Relaxed surfaces of TcI3 (Pmmn)

Miller indices refer to the conventional cell with roughly a = 6.4 Å, b = 12.1 Å, c = 7.0 Å. A slab's termination, or an adsorbate's site, needn't be the most stable one. Unless it was free, the lattice is the bulk crystal's, which may come from another functional.

A (001) slab (48 I and 16 Tc atoms), relaxed in r2SCAN+rVV10:
64
Lattice="12.8811 0 0 -6.3911 12.1006 0 0 0 29.5521" pbc="T T F"
I -1.573 9.075 7.197
I 4.867 9.075 7.197
I 1.681 7.243 8.403
I 8.122 7.243 8.403
I -4.827 10.908 8.403
I 1.613 10.908 8.403
Tc -3.035 9.083 9.462
Tc -0.111 9.068 9.462
Tc 3.406 9.083 9.462
Tc 6.329 9.068 9.462
I -1.552 7.105 10.578
I 4.889 7.105 10.578
I -1.594 11.046 10.578
I 4.846 11.046 10.578
I -1.598 3.025 10.963
I 4.843 3.025 10.963
I -4.793 9.075 11.583
I 1.647 9.075 11.583
I 1.645 1.074 11.933
I 8.085 1.074 11.933
I 1.6 4.976 11.933
I 8.041 4.976 11.933
Tc 0.16 3.031 13.081
Tc 3.085 3.019 13.081
Tc 6.6 3.031 13.081
Tc 9.526 3.019 13.081
I 4.875 1.19 14.141
I 11.315 1.19 14.141
I -1.63 4.86 14.141
I 4.811 4.86 14.141
I -1.573 9.075 14.208
I 4.867 9.075 14.208
I 1.622 3.025 15.344
I 8.063 3.025 15.344
I 1.679 7.24 15.411
I 8.12 7.24 15.411
I -4.825 10.91 15.411
I 1.615 10.91 15.411
Tc -3.036 9.081 16.471
Tc -0.11 9.069 16.471
Tc 3.405 9.081 16.471
Tc 6.33 9.069 16.471
I -1.551 7.124 17.619
I 4.89 7.124 17.619
I -1.595 11.027 17.619
I 4.845 11.027 17.619
I -1.598 3.025 17.969
I 4.843 3.025 17.969
I -4.793 9.075 18.589
I 1.647 9.075 18.589
I 1.644 1.055 18.974
I 8.084 1.055 18.974
I 1.601 4.996 18.974
I 8.042 4.996 18.974
Tc 0.161 3.033 20.09
Tc 3.084 3.017 20.09
Tc 6.601 3.033 20.09
Tc 9.525 3.017 20.09
I 4.877 1.193 21.15
I 11.317 1.193 21.15
I -1.632 4.858 21.15
I 4.809 4.858 21.15
I 1.622 3.025 22.355
I 8.063 3.025 22.355

A (001) slab (48 I and 16 Tc atoms), relaxed in r2SCAN+rVV10:
64
Lattice="12.8811 0 0 -6.3911 12.1006 0 0 0 29.0813" pbc="T T F"
I -1.598 3.025 7.215
I 4.843 3.025 7.215
I 1.647 1.069 8.187
I 8.088 1.069 8.187
I 1.598 4.981 8.187
I 8.038 4.981 8.187
Tc 0.16 3.029 9.333
Tc 3.085 3.021 9.333
Tc 6.601 3.029 9.333
Tc 9.525 3.021 9.333
I 4.875 1.189 10.388
I 11.315 1.189 10.388
I -1.63 4.861 10.388
I 4.811 4.861 10.388
I -1.573 9.075 10.469
I 4.867 9.075 10.469
I 1.622 3.025 11.598
I 8.063 3.025 11.598
I 1.678 7.242 11.677
I 8.119 7.242 11.677
I -4.825 10.909 11.677
I 1.616 10.909 11.677
Tc -3.036 9.081 12.736
Tc -0.11 9.07 12.736
Tc 3.404 9.081 12.736
Tc 6.331 9.07 12.736
I -1.55 7.112 13.864
I 4.89 7.112 13.864
I -1.596 11.039 13.864
I 4.845 11.039 13.864
I -1.598 3.025 14.224
I 4.843 3.025 14.224
I -4.793 9.075 14.857
I 1.647 9.075 14.857
I 1.645 1.062 15.217
I 8.086 1.062 15.217
I 1.6 4.988 15.217
I 8.04 4.988 15.217
Tc 0.159 3.031 16.346
Tc 3.086 3.02 16.346
Tc 6.6 3.031 16.346
Tc 9.526 3.02 16.346
I 4.874 1.191 17.404
I 11.315 1.191 17.404
I -1.629 4.859 17.404
I 4.812 4.859 17.404
I -1.573 9.075 17.483
I 4.867 9.075 17.483
I 1.622 3.025 18.612
I 8.063 3.025 18.612
I 1.679 7.239 18.693
I 8.12 7.239 18.693
I -4.825 10.912 18.693
I 1.615 10.912 18.693
Tc -3.035 9.08 19.749
Tc -0.111 9.071 19.749
Tc 3.405 9.08 19.749
Tc 6.33 9.071 19.749
I -1.548 7.119 20.895
I 4.892 7.119 20.895
I -1.598 11.032 20.895
I 4.843 11.032 20.895
I -4.793 9.075 21.866
I 1.647 9.075 21.866

A (010) slab (24 I and 8 Tc atoms), relaxed in r2SCAN+rVV10:
32
Lattice="9.5079 0 0 -0.7823 9.4756 0 0 0 24.417" pbc="T T F"
I 5.347 1.656 7.195
I 0.202 6.393 7.195
I 1.579 0.761 7.335
I 5.942 5.498 7.335
Tc 3.525 1.314 9.175
I 8.257 3.321 9.155
Tc 5.505 3.467 9.163
I 2.85 3.923 9.171
Tc 7.888 6.052 9.175
I 3.112 8.059 9.155
Tc 0.36 8.205 9.163
I 7.212 8.66 9.171
I 1.536 0.712 11.005
I 5.899 5.45 11.005
I 5.329 1.611 11.134
I 0.184 6.348 11.134
I 8.542 3.127 13.283
I 3.397 7.865 13.283
I 2.826 4.026 13.412
I 7.189 8.764 13.412
I 1.513 0.815 15.246
Tc 0.838 3.424 15.242
I 5.876 5.553 15.246
Tc 5.201 8.162 15.242
Tc 8.365 1.271 15.254
I 5.614 1.417 15.262
Tc 3.22 6.008 15.254
I 0.469 6.155 15.262
I 2.784 3.977 17.082
I 7.146 8.715 17.082
I 8.524 3.082 17.222
I 3.379 7.82 17.222
